Relaxed surfaces of Ti2BC (Cmcm)

Miller indices refer to the conventional cell with roughly a = 3.1 Å, b = 17.8 Å, c = 3.0 Å. A slab's termination, or an adsorbate's site, needn't be the most stable one. Unless it was free, the lattice is the bulk crystal's, which may come from another functional.

A (010) slab (2 B, 2 C and 4 Ti atoms), relaxed in r2SCAN with the first 4 atoms held:
8
Lattice="3.0399 0 0 0 3.1657 0 0 0 21.3766" pbc="T T F"
Ti 0.76 0 6.165
B 2.28 1.583 6.863
B 0.76 1.583 7.806
Ti 2.28 0 8.553
C 2.28 0 10.638
Ti 0.76 1.583 10.701
Ti 2.28 0 12.725
C 0.76 1.583 12.812

A (010) slab with F added as an adsorbate (8 B, 8 C, 1 F and 16 Ti atoms), relaxed in r2SCAN with the first 16 atoms held:
33
Lattice="0 6.3314 0 -6.0798 -3.1657 0 0 0 21.3766" pbc="T T F"
C -5.32 -1.583 6.085
C -5.32 1.583 6.085
C -2.28 1.583 6.085
C -2.28 4.749 6.085
Ti -3.8 0 6.17
Ti -0.76 0 6.17
Ti -3.8 3.166 6.17
Ti -0.76 3.166 6.17
Ti -5.32 -1.583 8.199
Ti -5.32 1.583 8.199
Ti -2.28 1.583 8.199
Ti -2.28 4.749 8.199
C -3.8 0 8.252
C -0.76 0 8.252
C -3.8 3.166 8.252
C -0.76 3.166 8.252
Ti -3.8 0 10.343
Ti -3.8 3.166 10.323
Ti -0.767 0 10.356
Ti -0.753 3.166 10.356
B -5.328 -1.579 11.093
B -5.328 1.579 11.093
B -2.272 1.579 11.093
B -2.272 4.753 11.093
B -3.8 -1.619 11.975
B -3.8 1.619 11.975
B -0.76 1.583 12.065
B -0.76 4.749 12.065
Ti -5.313 3.166 12.717
Ti -2.287 3.166 12.717
Ti -5.205 0 12.818
Ti -2.395 0 12.818
F -3.8 0 14.33

A (010) slab with F added as an adsorbate (8 B, 8 C, 1 F and 16 Ti atoms), relaxed in r2SCAN with the first 16 atoms held:
33
Lattice="0 6.3314 0 -6.0798 -3.1657 0 0 0 21.3766" pbc="T T F"
C -5.32 -1.583 6.085
C -5.32 1.583 6.085
C -2.28 1.583 6.085
C -2.28 4.749 6.085
Ti -3.8 0 6.17
Ti -0.76 0 6.17
Ti -3.8 3.166 6.17
Ti -0.76 3.166 6.17
Ti -5.32 -1.583 8.199
Ti -5.32 1.583 8.199
Ti -2.28 1.583 8.199
Ti -2.28 4.749 8.199
C -3.8 0 8.252
C -0.76 0 8.252
C -3.8 3.166 8.252
C -0.76 3.166 8.252
Ti -3.801 -0.001 10.343
Ti -0.753 -0.001 10.34
Ti -3.809 3.165 10.34
Ti -0.762 3.165 10.343
B -5.321 -1.572 11.096
B -5.321 1.57 11.096
B -2.281 1.582 11.084
B -2.281 4.747 11.084
B -3.797 -1.586 12.032
B -3.797 1.584 12.032
B -0.765 1.58 12.033
B -0.765 4.749 12.033
Ti -2.282 -0.001 12.72
Ti -5.321 3.164 12.718
Ti -2.281 3.164 12.72
Ti -5.321 -0.001 12.863
F -5.316 0 14.696
